Relaxed structures from a DFT study of these cases:
- dimethylbis(methylcyclopentadienyl)hafnium adsorbed on Si(100)-(2×1), with one H on each dimer atom
- the reaction Si-H* + Hf(MeCp)2Me2 → Si-Hf(MeCp)2Me* + CH4 (Hf(MeCp)2Me2 = dimethylbis(methylcyclopentadienyl)hafnium) on Si(100)-(2×1), with one H on each dimer atom
- the reaction Si-H* + Hf(MeCp)2Me2 → Si-Me* + HfH(MeCp)2Me (Hf(MeCp)2Me2 = dimethylbis(methylcyclopentadienyl)hafnium) on Si(100)-(2×1), with one H on each dimer atom
- the reaction Hf(MeCp)2Me2 → Hf(MeCp)2Me* + Me* (opening one of the surface's Si-Si bonds; Hf(MeCp)2Me2 = dimethylbis(methylcyclopentadienyl)hafnium) on Si(100)-(2×1), with one H on each dimer atom

They can include metastable forms and reference structures, such as a clean host or a free molecule. Learned potentials proposed many of the starting structures, and made any amorphous part.

A slab (C14H44HfSi56), relaxed in r2SCAN+rVV10 with the first 32 atoms held:
115
Lattice="10.8715 0 0 0 10.8715 0 0 0 32.5" pbc="T T F"
H 0.806 0.806 6.006
H 6.239 0.804 6
H 1.912 1.912 6.006
H 7.35 1.914 6
H 3.524 3.524 6.006
H 8.957 3.522 6
H 4.63 4.63 6.006
H 10.068 4.632 6
H 0.804 6.239 6
H 6.242 6.242 6.006
H 7.348 7.348 6.006
H 1.914 7.35 6
H 3.522 8.957 6
H 8.959 8.959 6.006
H 4.632 10.068 6
H 10.066 10.066 6.006
Si 0 0 6.928
Si 5.436 0 6.928
Si 2.718 2.718 6.928
Si 8.154 2.718 6.928
Si 0 5.436 6.928
Si 5.436 5.436 6.928
Si 2.718 8.154 6.928
Si 8.154 8.154 6.928
Si 4.077 1.359 8.287
Si 9.513 1.359 8.287
Si 1.359 4.077 8.287
Si 6.795 4.077 8.287
Si 4.077 6.795 8.287
Si 9.513 6.795 8.287
Si 1.359 9.513 8.287
Si 6.795 9.513 8.287
Si 8.132 0.023 9.644
Si 5.459 2.695 9.644
Si 10.849 2.74 9.644
Si 8.179 5.412 9.642
Si 2.693 5.461 9.643
Si 0.023 8.131 9.645
Si 5.411 8.177 9.643
Si 2.741 10.848 9.643
Si 1.357 1.356 10.919
Si 4.075 4.079 10.914
Si 6.796 6.796 10.913
Si 9.514 9.513 10.922
Si 6.796 1.358 11.083
Si 9.515 4.077 11.083
Si 1.359 6.796 11.087
Si 4.074 9.512 11.084
Si 2.715 2.72 12.229
Si 5.437 5.437 12.225
Si 8.151 8.154 12.233
Si 0.003 10.869 12.241
Si 8.158 2.716 12.482
Si 0 5.436 12.487
Si 2.715 8.155 12.49
Si 5.436 10.869 12.481
Si 9.592 1.285 13.729
Si 3.999 1.434 13.713
Si 1.432 3.996 13.727
Si 6.721 4.154 13.713
Si 4.16 6.722 13.719
Si 9.431 6.871 13.725
Si 6.867 9.435 13.726
Si 1.284 9.589 13.742
Si 2.219 0.515 14.947
Si 4.938 3.217 14.929
Si 3.242 4.919 14.917
Si 7.64 5.941 14.939
Si 10.347 8.666 14.944
Si 8.651 10.372 14.945
Si 0.507 2.21 14.957
Si 5.941 7.648 14.952
H 2.628 0.156 16.335
H 5.307 2.848 16.329
H 2.887 5.295 16.313
H 8.012 5.54 16.326
H 5.56 8.023 16.345
H 10.691 8.281 16.344
H 8.277 10.744 16.341
H 0.129 2.587 16.35
H 0.408 5.735 16.722
H 2.165 7.578 16.652
C 2.424 7.882 17.656
C 0.276 5.429 17.75
H 1.237 9.746 17.941
H 2.17 4.335 18.208
H 9.134 6.227 18.26
H 3.85 6.297 18.316
C 1.949 9.032 18.327
C 1.208 4.699 18.536
C 3.31 7.206 18.533
C 10.009 5.669 18.551
H 9.742 8.707 18.707
Hf 1.036 6.998 19.51
C 2.541 9.084 19.611
C 3.376 7.949 19.734
C 10.177 8.421 19.672
C 0.644 4.476 19.814
C 10.244 5.1 19.822
H 10.467 9.349 20.175
H 9.37 7.967 20.259
H 3.102 0.093 20.452
H 3.955 7.692 20.609
C 2.368 10.171 20.619
H 1.378 10.622 20.555
H 9.578 5.147 20.67
H 0.918 2.614 20.813
C 1.24 3.655 20.908
H 2.33 3.668 20.87
H 2.511 9.802 21.635
C 1.397 6.792 21.713
H 0.93 4.009 21.891
H 2.237 6.139 21.974
H 0.511 6.388 22.215
H 1.608 7.77 22.157

A slab (C14H44HfSi56), relaxed in r2SCAN+rVV10 with the first 32 atoms held:
115
Lattice="10.8715 0 0 0 10.8715 0 0 0 32.5" pbc="T T F"
H 0.806 0.806 6.006
H 6.239 0.804 6
H 1.912 1.912 6.006
H 7.35 1.914 6
H 3.524 3.524 6.006
H 8.957 3.522 6
H 4.63 4.63 6.006
H 10.068 4.632 6
H 0.804 6.239 6
H 6.242 6.242 6.006
H 7.348 7.348 6.006
H 1.914 7.35 6
H 3.522 8.957 6
H 8.959 8.959 6.006
H 4.632 10.068 6
H 10.066 10.066 6.006
Si 0 0 6.928
Si 5.436 0 6.928
Si 2.718 2.718 6.928
Si 8.154 2.718 6.928
Si 0 5.436 6.928
Si 5.436 5.436 6.928
Si 2.718 8.154 6.928
Si 8.154 8.154 6.928
Si 4.077 1.359 8.287
Si 9.513 1.359 8.287
Si 1.359 4.077 8.287
Si 6.795 4.077 8.287
Si 4.077 6.795 8.287
Si 9.513 6.795 8.287
Si 1.359 9.513 8.287
Si 6.795 9.513 8.287
Si 8.13 0.024 9.642
Si 5.459 2.695 9.643
Si 10.849 2.741 9.645
Si 8.176 5.414 9.645
Si 2.695 5.459 9.643
Si 0.025 8.13 9.643
Si 5.412 8.177 9.645
Si 2.741 10.848 9.644
Si 1.36 1.357 10.92
Si 4.077 4.079 10.916
Si 6.793 6.795 10.921
Si 9.512 9.513 10.913
Si 6.794 1.359 11.082
Si 9.512 4.077 11.085
Si 1.361 6.795 11.083
Si 4.076 9.512 11.087
Si 2.722 2.718 12.231
Si 5.43 5.438 12.238
Si 8.156 8.156 12.231
Si 10.868 10.869 12.232
Si 5.436 0.001 12.485
Si 8.151 2.717 12.484
Si 0.002 5.438 12.483
Si 2.718 8.152 12.489
Si 9.585 1.281 13.724
Si 4.007 1.44 13.727
Si 1.438 4.001 13.719
Si 6.715 4.151 13.724
Si 4.147 6.716 13.737
Si 9.44 6.874 13.723
Si 6.875 9.441 13.722
Si 1.277 9.584 13.723
Si 2.203 0.513 14.917
Si 0.504 2.215 14.934
Si 7.651 5.939 14.936
Si 5.955 7.643 14.926
Si 8.66 10.366 14.949
Si 4.931 3.227 14.954
Si 3.219 4.922 14.953
Si 10.36 8.662 14.95
H 2.571 0.139 16.308
H 0.139 2.584 16.336
H 5.318 2.858 16.348
H 2.821 5.281 16.345
H 8.02 5.571 16.337
H 5.604 8.022 16.322
H 10.728 8.282 16.346
H 8.285 10.745 16.345
H 3.584 7.66 17.122
H 2.283 8.853 17.109
H 4.546 0.466 17.218
H 5.843 10.144 17.309
H 2.996 2.099 17.8
H 5.056 5.994 17.803
C 2.891 8.216 17.76
C 5.166 10.76 17.91
H 1.28 0.008 18.154
H 2.207 7.48 18.2
H 5.797 0.611 18.444
H 6.716 8.068 18.363
C 3.17 2.144 18.877
H 3.704 5.691 18.893
C 4.768 5.924 18.853
H 4.222 2.385 19.036
C 1.797 10.829 19.1
H 2.574 2.973 19.271
H 5.312 5.08 19.286
C 6.117 8.096 19.261
Hf 3.956 9.466 19.288
C 2.778 0.871 19.547
C 5.098 7.177 19.592
H 0.922 9.006 20.033
C 1.601 9.843 20.097
C 6.225 9.054 20.298
H 6.907 9.89 20.319
C 3.218 0.416 20.819
C 4.544 7.599 20.83
C 2.467 10.135 21.168
C 5.262 8.738 21.277
H 3.967 0.898 21.431
H 3.739 7.106 21.357
H 2.56 9.567 22.081
H 5.087 9.282 22.192

A slab (C14H44HfSi56), relaxed in r2SCAN+rVV10 with the first 32 atoms held:
115
Lattice="10.8715 0 0 0 10.8715 0 0 0 32.5" pbc="T T F"
H 0.806 0.806 6.006
H 6.239 0.804 6
H 1.912 1.912 6.006
H 7.35 1.914 6
H 3.524 3.524 6.006
H 8.957 3.522 6
H 4.63 4.63 6.006
H 10.068 4.632 6
H 0.804 6.239 6
H 6.242 6.242 6.006
H 7.348 7.348 6.006
H 1.914 7.35 6
H 3.522 8.957 6
H 8.959 8.959 6.006
H 4.632 10.068 6
H 10.066 10.066 6.006
Si 0 0 6.928
Si 5.436 0 6.928
Si 2.718 2.718 6.928
Si 8.154 2.718 6.928
Si 0 5.436 6.928
Si 5.436 5.436 6.928
Si 2.718 8.154 6.928
Si 8.154 8.154 6.928
Si 4.077 1.359 8.287
Si 9.513 1.359 8.287
Si 1.359 4.077 8.287
Si 6.795 4.077 8.287
Si 4.077 6.795 8.287
Si 9.513 6.795 8.287
Si 1.359 9.513 8.287
Si 6.795 9.513 8.287
Si 8.131 0.022 9.644
Si 5.46 2.694 9.643
Si 10.849 2.742 9.645
Si 8.179 5.412 9.643
Si 2.692 5.46 9.642
Si 0.023 8.132 9.645
Si 5.413 8.178 9.644
Si 2.739 10.85 9.644
Si 1.358 1.36 10.922
Si 4.073 4.076 10.911
Si 6.799 6.795 10.914
Si 9.514 9.514 10.921
Si 6.796 1.358 11.083
Si 9.515 4.079 11.087
Si 1.357 6.795 11.085
Si 4.074 9.514 11.084
Si 10.87 0.003 12.24
Si 2.72 2.719 12.236
Si 5.432 5.437 12.218
Si 8.159 8.149 12.235
Si 5.435 0.001 12.482
Si 8.157 2.717 12.482
Si 0 5.439 12.493
Si 2.712 8.157 12.485
Si 9.589 1.287 13.736
Si 4.004 1.436 13.728
Si 1.442 4.005 13.73
Si 6.709 4.149 13.704
Si 4.153 6.719 13.711
Si 9.441 6.876 13.741
Si 6.872 9.436 13.716
Si 1.276 9.588 13.733
Si 2.218 0.501 14.947
Si 0.523 2.209 14.944
Si 4.935 3.225 14.946
Si 3.238 4.934 14.939
Si 7.627 5.94 14.916
Si 5.937 7.65 14.933
Si 8.65 10.367 14.945
Si 10.362 8.669 14.968
H 2.59 0.13 16.345
H 0.174 2.588 16.347
H 5.326 2.855 16.339
H 2.877 5.338 16.327
H 7.964 5.525 16.306
H 5.564 8.018 16.332
H 8.23 10.751 16.323
H 10.745 8.303 16.363
H 10.267 4.903 16.725
H 8.72 2.895 17.053
C 10.514 5.378 17.663
H 10.325 0.812 17.879
C 8.459 2.88 18.102
H 1.649 4.546 18.141
H 8.721 6.648 18.083
H 7.091 4.634 18.306
C 0.836 5.207 18.395
C 9.693 6.287 18.385
H 9.047 10.698 18.587
C 9.699 0.687 18.765
C 7.593 3.794 18.761
C 8.881 1.905 19.04
H 1.109 2.278 19.362
C 10.39 6.698 19.546
H 10.348 0.444 19.606
C 0.752 6.007 19.557
Hf 9.848 4.184 19.728
C 7.495 3.396 20.111
C 0.687 2.82 20.215
H 10.345 8.721 20.206
C 8.299 2.248 20.283
H 1.495 6.068 20.339
C 9.949 7.748 20.51
H 8.862 7.829 20.543
H 1.506 3.395 20.659
H 0.375 2.069 20.949
H 6.933 3.898 20.883
H 8.461 1.723 21.214
H 10.305 7.546 21.519
C 9.501 4.866 21.832
H 8.704 5.606 21.959
H 10.415 5.309 22.243
H 9.238 4.009 22.461

A slab (C14H44HfSi56), relaxed in r2SCAN+rVV10 with the first 32 atoms held:
115
Lattice="10.8715 0 0 0 10.8715 0 0 0 32.5" pbc="T T F"
H 0.806 0.806 6.006
H 6.239 0.804 6
H 1.912 1.912 6.006
H 7.35 1.914 6
H 3.524 3.524 6.006
H 8.957 3.522 6
H 4.63 4.63 6.006
H 10.068 4.632 6
H 0.804 6.239 6
H 6.242 6.242 6.006
H 7.348 7.348 6.006
H 1.914 7.35 6
H 3.522 8.957 6
H 8.959 8.959 6.006
H 4.632 10.068 6
H 10.066 10.066 6.006
Si 0 0 6.928
Si 5.436 0 6.928
Si 2.718 2.718 6.928
Si 8.154 2.718 6.928
Si 0 5.436 6.928
Si 5.436 5.436 6.928
Si 2.718 8.154 6.928
Si 8.154 8.154 6.928
Si 4.077 1.359 8.287
Si 9.513 1.359 8.287
Si 1.359 4.077 8.287
Si 6.795 4.077 8.287
Si 4.077 6.795 8.287
Si 9.513 6.795 8.287
Si 1.359 9.513 8.287
Si 6.795 9.513 8.287
Si 8.132 0.023 9.643
Si 5.46 2.695 9.644
Si 10.848 2.74 9.643
Si 8.176 5.413 9.645
Si 2.695 5.462 9.642
Si 0.024 8.132 9.645
Si 5.412 8.176 9.644
Si 2.742 10.847 9.644
Si 1.358 1.356 10.917
Si 4.08 4.084 10.914
Si 6.792 6.794 10.919
Si 9.512 9.513 10.919
Si 6.797 1.358 11.083
Si 9.513 4.077 11.084
Si 1.362 6.798 11.085
Si 4.076 9.509 11.086
Si 2.717 2.725 12.218
Si 5.434 5.439 12.241
Si 8.15 8.155 12.232
Si -0.001 10.87 12.238
Si 8.154 2.717 12.485
Si 0.003 5.438 12.48
Si 2.721 8.151 12.496
Si 5.44 10.866 12.48
Si 9.589 1.284 13.729
Si 4.007 1.443 13.698
Si 1.439 4.002 13.717
Si 6.721 4.152 13.726
Si 4.156 6.718 13.745
Si 9.433 6.868 13.717
Si 6.868 9.43 13.732
Si 1.282 9.588 13.735
Si 2.216 0.532 14.913
Si 0.506 2.222 14.941
Si 4.931 3.218 14.936
Si 3.228 4.917 14.945
Si 7.652 5.94 14.946
Si 10.351 8.657 14.941
Si 8.655 10.368 14.948
Si 5.949 7.641 14.964
H 2.624 0.191 16.302
H 0.144 2.594 16.341
H 5.301 2.824 16.33
H 2.851 5.263 16.344
H 8.042 5.561 16.337
H 10.706 8.258 16.338
H 8.282 10.743 16.345
H 5.592 8.012 16.364
H 2.109 8.768 16.735
H 0.474 10.566 17.414
C 2.731 8.474 17.566
H 4.176 10.171 17.747
C 3.813 9.219 18.107
H 1.869 6.516 18.174
C 2.619 7.279 18.308
H 9.304 9.022 18.45
H 2.496 1.106 18.504
C 0.618 10.767 18.466
C 1.681 0.644 19.04
C 4.387 8.474 19.165
H 8.505 10.406 19.192
C 3.626 7.288 19.298
C 9.303 9.67 19.328
H 6.499 8.398 19.411
C 10.612 10.364 19.501
H 10.745 7.234 19.709
Hf 1.993 9.181 19.82
C 5.627 8.824 19.915
H 5.773 9.904 19.967
H 3.78 6.529 20.052
H 9.052 9.064 20.198
C 1.467 0.69 20.434
C 0.571 7.578 20.48
C 0.286 10.84 20.717
H 1.128 6.697 20.815
H 5.609 8.435 20.933
H 2.11 1.161 21.161
H 10.837 7.927 21.324
H 10.744 10.663 21.699
C 3.053 9.38 21.781
H 3.86 10.119 21.806
H 3.49 8.419 22.075
H 2.337 9.668 22.558

A slab (C14H44HfSi56), relaxed in r2SCAN+rVV10 with the first 32 atoms held:
115
Lattice="10.8715 0 0 0 10.8715 0 0 0 32.5" pbc="T T F"
H 0.806 0.806 6.006
H 6.239 0.804 6
H 1.912 1.912 6.006
H 7.35 1.914 6
H 3.524 3.524 6.006
H 8.957 3.522 6
H 4.63 4.63 6.006
H 10.068 4.632 6
H 0.804 6.239 6
H 6.242 6.242 6.006
H 7.348 7.348 6.006
H 1.914 7.35 6
H 3.522 8.957 6
H 8.959 8.959 6.006
H 4.632 10.068 6
H 10.066 10.066 6.006
Si 0 0 6.928
Si 5.436 0 6.928
Si 2.718 2.718 6.928
Si 8.154 2.718 6.928
Si 0 5.436 6.928
Si 5.436 5.436 6.928
Si 2.718 8.154 6.928
Si 8.154 8.154 6.928
Si 4.077 1.359 8.287
Si 9.513 1.359 8.287
Si 1.359 4.077 8.287
Si 6.795 4.077 8.287
Si 4.077 6.795 8.287
Si 9.513 6.795 8.287
Si 1.359 9.513 8.287
Si 6.795 9.513 8.287
Si 8.13 0.023 9.643
Si 5.459 2.693 9.641
Si 10.849 2.74 9.644
Si 8.177 5.413 9.644
Si 2.695 5.461 9.642
Si 0.024 8.132 9.642
Si 5.412 8.177 9.646
Si 2.741 10.848 9.645
Si 1.358 1.357 10.921
Si 4.076 4.076 10.912
Si 6.795 6.795 10.919
Si 9.515 9.514 10.915
Si 6.788 1.353 11.082
Si 9.512 4.076 11.083
Si 1.365 6.803 11.082
Si 4.076 9.513 11.089
Si 2.72 2.719 12.23
Si 5.436 5.43 12.23
Si 8.157 8.157 12.23
Si 0 10.868 12.238
Si 5.431 -0.001 12.494
Si 8.148 2.71 12.475
Si 0.005 5.444 12.471
Si 2.718 8.161 12.496
Si 9.578 1.281 13.719
Si 3.99 1.436 13.733
Si 1.433 4.009 13.71
Si 6.718 4.141 13.718
Si 4.158 6.715 13.725
Si 9.448 6.874 13.714
Si 6.875 9.435 13.729
Si 1.284 9.598 13.745
Si 0.485 2.235 14.923
Si 4.929 3.221 14.948
Si 3.225 4.924 14.936
Si 7.672 5.92 14.922
Si 5.976 7.614 14.922
Si 2.183 0.541 14.952
Si 10.364 8.659 14.952
Si 8.661 10.364 14.953
H 0.107 2.619 16.317
H 5.307 2.843 16.343
H 2.835 5.302 16.328
H 8.046 5.552 16.321
H 5.646 7.934 16.335
H 10.733 8.267 16.345
H 8.279 10.742 16.347
H 2.514 0.239 16.366
H 3.407 8.101 16.894
H 5.349 9.949 17.188
H 5.339 5.702 17.613
C 3.397 8.941 17.574
C 4.409 9.919 17.717
H 6.813 8.159 18.416
H 2.758 6.161 18.493
C 2.347 9.276 18.469
C 5.605 5.432 18.638
H 1.422 8.732 18.593
H 5.576 4.34 18.703
C 3.99 10.834 18.705
H 6.633 5.75 18.815
H 4.559 0.804 19.071
C 2.705 10.453 19.166
H 6.852 9.669 19.313
C 3.295 6.317 19.418
C 6.527 8.623 19.366
H 1.266 1.085 19.631
C 4.665 6.041 19.625
Hf 4.327 8.561 19.822
C 1.859 0.324 20.146
H 7.113 8.134 20.152
C 2.748 6.831 20.621
H 1.165 10.53 20.66
H 1.723 7.133 20.777
H 2.467 0.829 20.896
C 4.961 6.391 20.967
H 5.934 6.32 21.43
H 4.751 10.801 21.51
C 3.782 6.861 21.585
C 4.426 9.773 21.704
H 3.483 9.834 22.259
H 5.158 9.318 22.381
H 3.693 7.21 22.601

A slab (C14H44HfSi56), relaxed in r2SCAN+rVV10 with the first 32 atoms held:
115
Lattice="10.8715 0 0 0 10.8715 0 0 0 32.5" pbc="T T F"
H 0.806 0.806 6.006
H 6.239 0.804 6
H 1.912 1.912 6.006
H 7.35 1.914 6
H 3.524 3.524 6.006
H 8.957 3.522 6
H 4.63 4.63 6.006
H 10.068 4.632 6
H 0.804 6.239 6
H 6.242 6.242 6.006
H 7.348 7.348 6.006
H 1.914 7.35 6
H 3.522 8.957 6
H 8.959 8.959 6.006
H 4.632 10.068 6
H 10.066 10.066 6.006
Si 0 0 6.928
Si 5.436 0 6.928
Si 2.718 2.718 6.928
Si 8.154 2.718 6.928
Si 0 5.436 6.928
Si 5.436 5.436 6.928
Si 2.718 8.154 6.928
Si 8.154 8.154 6.928
Si 4.077 1.359 8.287
Si 9.513 1.359 8.287
Si 1.359 4.077 8.287
Si 6.795 4.077 8.287
Si 4.077 6.795 8.287
Si 9.513 6.795 8.287
Si 1.359 9.513 8.287
Si 6.795 9.513 8.287
Si 8.131 0.023 9.644
Si 5.462 2.694 9.642
Si 10.847 2.742 9.644
Si 8.176 5.413 9.645
Si 2.694 5.46 9.642
Si 0.023 8.132 9.643
Si 5.414 8.176 9.645
Si 2.741 10.848 9.645
Si 1.357 1.359 10.917
Si 4.08 4.078 10.911
Si 6.795 6.794 10.921
Si 9.513 9.513 10.919
Si 6.797 1.36 11.084
Si 9.511 4.077 11.087
Si 1.358 6.796 11.082
Si 4.078 9.512 11.085
Si 10.868 0.003 12.236
Si 2.724 2.718 12.223
Si 5.432 5.435 12.234
Si 8.156 8.153 12.236
Si 5.44 0.001 12.483
Si 8.153 2.717 12.49
Si -0.001 5.438 12.484
Si 2.716 8.152 12.484
Si 9.586 1.281 13.737
Si 4.003 1.437 13.718
Si 1.447 4.006 13.709
Si 6.71 4.148 13.727
Si 4.149 6.717 13.727
Si 9.438 6.872 13.733
Si 6.875 9.439 13.725
Si 1.28 9.588 13.722
Si 2.22 0.501 14.936
Si 0.53 2.21 14.916
Si 7.63 5.95 14.93
Si 5.935 7.655 14.941
Si 4.922 3.22 14.95
Si 3.223 4.928 14.951
Si 10.369 8.662 14.953
Si 8.658 10.362 14.959
H 2.588 0.136 16.336
H 0.193 2.611 16.309
H 5.295 2.827 16.34
H 2.831 5.305 16.342
H 7.981 5.576 16.33
H 5.567 8.025 16.34
H 10.774 8.279 16.337
H 8.257 10.739 16.347
H 9.048 3.084 16.94
H 10.035 5.384 17.097
C 8.579 2.844 17.883
H 6.836 4.231 17.924
H 10.029 0.191 17.952
H 8.487 7.427 18.048
C 10.426 5.437 18.102
H 0.944 3.69 18.193
H 0.256 1.493 18.379
C 7.407 3.446 18.396
H 9.798 8.488 18.56
C 10.222 0.973 18.694
C 0.495 4.543 18.68
C 9.044 1.887 18.821
C 9.211 7.61 18.846
C 10.104 6.432 19.055
H 10.431 0.482 19.645
C 7.125 2.851 19.647
H 8.66 7.863 19.752
C 8.13 1.897 19.906
Hf 9.256 4.165 19.919
C 0.763 4.99 19.992
H 7.059 5.977 20.228
C 10.844 6.136 20.227
H 6.301 3.103 20.295
H 1.422 4.517 20.702
H 8.211 1.279 20.787
C 7.776 5.519 20.92
H 10.79 6.688 21.155
H 8.246 6.328 21.485
H 10.756 2.423 21.641
H 7.186 4.927 21.629
C 10.035 3.233 21.804
H 9.21 2.809 22.385
H 10.531 3.978 22.434

A slab (C13H40HfSi56), relaxed in r2SCAN+rVV10 with the first 32 atoms held:
110
Lattice="10.8715 0 0 0 10.8715 0 0 0 32.5" pbc="T T F"
H 0.806 0.806 6.006
H 6.239 0.804 6
H 1.912 1.912 6.006
H 7.35 1.914 6
H 3.524 3.524 6.006
H 8.957 3.522 6
H 4.63 4.63 6.006
H 10.068 4.632 6
H 0.804 6.239 6
H 6.242 6.242 6.006
H 7.348 7.348 6.006
H 1.914 7.35 6
H 3.522 8.957 6
H 8.959 8.959 6.006
H 4.632 10.068 6
H 10.066 10.066 6.006
Si 0 0 6.928
Si 5.436 0 6.928
Si 2.718 2.718 6.928
Si 8.154 2.718 6.928
Si 0 5.436 6.928
Si 5.436 5.436 6.928
Si 2.718 8.154 6.928
Si 8.154 8.154 6.928
Si 4.077 1.359 8.287
Si 9.513 1.359 8.287
Si 1.359 4.077 8.287
Si 6.795 4.077 8.287
Si 4.077 6.795 8.287
Si 9.513 6.795 8.287
Si 1.359 9.513 8.287
Si 6.795 9.513 8.287
Si 8.127 0.021 9.648
Si 5.456 2.691 9.644
Si 10.854 2.735 9.64
Si 8.179 5.411 9.638
Si 2.699 5.461 9.647
Si 0.027 8.133 9.642
Si 5.405 8.185 9.643
Si 2.742 10.85 9.648
Si 1.361 1.358 10.927
Si 4.071 4.066 10.921
Si 6.792 6.798 10.899
Si 9.523 9.517 10.919
Si 6.768 1.339 11.09
Si 9.516 4.069 11.069
Si 1.38 6.819 11.085
Si 4.076 9.52 11.098
Si 5.438 5.437 12.211
Si 8.149 8.156 12.211
Si 0.014 10.866 12.249
Si 2.72 2.706 12.253
Si 8.148 2.694 12.448
Si 0.021 5.44 12.441
Si 5.405 0 12.536
Si 2.719 8.19 12.522
Si 9.572 1.277 13.704
Si 1.432 4.019 13.706
Si 6.726 4.129 13.672
Si 4.181 6.729 13.717
Si 9.46 6.864 13.658
Si 6.877 9.415 13.737
Si 3.929 1.418 13.806
Si 1.312 9.661 13.797
Si 0.459 2.251 14.907
Si 4.938 3.237 14.913
Si 3.235 4.949 14.915
Si 7.721 5.874 14.874
Si 6.035 7.554 14.924
Si 10.37 8.637 14.9
Si 8.672 10.349 14.941
Si 2.155 0.566 15.185
H 4.599 9.915 15.944
H 10.845 2.724 16.241
H 2.48 8.27 16.182
H 5.362 2.918 16.31
H 2.868 5.345 16.311
H 8.102 5.499 16.27
H 10.701 8.159 16.274
H 8.297 10.721 16.341
H 5.77 7.802 16.365
C 4.162 9.57 16.869
H 2.608 3.089 16.98
C 3.046 8.702 16.996
Hf 2.419 0.093 17.935
C 2.605 2.567 17.924
H 0.04 9.368 17.896
H 10.509 0.208 18.063
H 0.992 7.33 18.245
C 4.605 9.899 18.161
H 4.768 2.164 18.28
H 0.445 2.493 18.447
C 2.798 8.477 18.364
C 0.337 10.297 18.384
H 5.445 10.534 18.397
C 3.745 2.081 18.614
C 1.469 2.277 18.709
C 1.812 7.518 18.937
H 2.303 6.56 19.134
C 3.735 9.262 19.092
H 0.166 10.163 19.46
C 3.318 1.509 19.839
C 1.907 1.619 19.88
H 1.392 7.879 19.877
H 3.827 9.285 20.167
H 5.097 0.54 20.58
H 1.274 1.258 20.678
C 4.196 1.033 20.948
H 3.671 0.342 21.608
H 4.519 1.884 21.555

A slab (C13H40HfSi56), relaxed in r2SCAN+rVV10 with the first 32 atoms held:
110
Lattice="10.8715 0 0 0 10.8715 0 0 0 32.5" pbc="T T F"
H 0.806 0.806 6.006
H 6.239 0.804 6
H 1.912 1.912 6.006
H 7.35 1.914 6
H 3.524 3.524 6.006
H 8.957 3.522 6
H 4.63 4.63 6.006
H 10.068 4.632 6
H 0.804 6.239 6
H 6.242 6.242 6.006
H 7.348 7.348 6.006
H 1.914 7.35 6
H 3.522 8.957 6
H 8.959 8.959 6.006
H 4.632 10.068 6
H 10.066 10.066 6.006
Si 0 0 6.928
Si 5.436 0 6.928
Si 2.718 2.718 6.928
Si 8.154 2.718 6.928
Si 0 5.436 6.928
Si 5.436 5.436 6.928
Si 2.718 8.154 6.928
Si 8.154 8.154 6.928
Si 4.077 1.359 8.287
Si 9.513 1.359 8.287
Si 1.359 4.077 8.287
Si 6.795 4.077 8.287
Si 4.077 6.795 8.287
Si 9.513 6.795 8.287
Si 1.359 9.513 8.287
Si 6.795 9.513 8.287
Si 8.127 0.021 9.648
Si 5.456 2.691 9.643
Si 10.854 2.735 9.64
Si 8.179 5.411 9.638
Si 2.698 5.462 9.647
Si 0.027 8.133 9.642
Si 5.405 8.185 9.643
Si 2.742 10.85 9.648
Si 1.361 1.358 10.926
Si 4.072 4.066 10.92
Si 6.792 6.798 10.898
Si 9.523 9.517 10.918
Si 6.768 1.339 11.09
Si 9.516 4.07 11.069
Si 1.38 6.82 11.085
Si 4.076 9.52 11.098
Si 5.439 5.437 12.21
Si 8.149 8.156 12.21
Si 0.014 10.866 12.249
Si 2.72 2.706 12.253
Si 8.148 2.695 12.448
Si 0.021 5.44 12.441
Si 5.405 0 12.536
Si 2.719 8.191 12.521
Si 9.572 1.278 13.704
Si 1.432 4.02 13.705
Si 6.726 4.13 13.672
Si 4.181 6.73 13.716
Si 9.46 6.864 13.658
Si 6.877 9.416 13.736
Si 3.93 1.418 13.806
Si 1.312 9.662 13.797
Si 0.459 2.251 14.907
Si 4.938 3.238 14.913
Si 3.235 4.949 14.914
Si 7.72 5.875 14.874
Si 6.034 7.555 14.923
Si 10.37 8.638 14.9
Si 8.671 10.35 14.94
Si 2.156 0.566 15.185
H 4.614 9.928 15.963
H 10.844 2.724 16.24
H 2.495 8.28 16.178
H 5.362 2.919 16.31
H 2.867 5.346 16.31
H 8.101 5.5 16.27
H 10.701 8.161 16.274
H 8.296 10.721 16.34
H 5.767 7.805 16.364
C 4.17 9.579 16.883
H 2.608 3.093 16.982
C 3.053 8.71 16.998
Hf 2.416 0.098 17.937
C 2.603 2.572 17.925
H 0.038 9.37 17.902
H 10.509 0.212 18.046
H 0.998 7.321 18.218
C 4.602 9.904 18.18
H 4.765 2.169 18.287
H 0.442 2.499 18.446
C 2.794 8.481 18.363
C 0.333 10.303 18.382
H 5.439 10.538 18.425
C 3.741 2.086 18.618
C 1.465 2.282 18.709
C 1.804 7.52 18.925
H 2.296 6.567 19.138
C 3.724 9.264 19.101
H 0.155 10.182 19.457
C 3.311 1.515 19.843
C 1.901 1.625 19.881
H 1.362 7.885 19.853
H 3.806 9.285 20.177
H 5.091 0.55 20.589
H 1.267 1.265 20.678
C 4.187 1.039 20.955
H 3.661 0.345 21.611
H 4.504 1.89 21.565
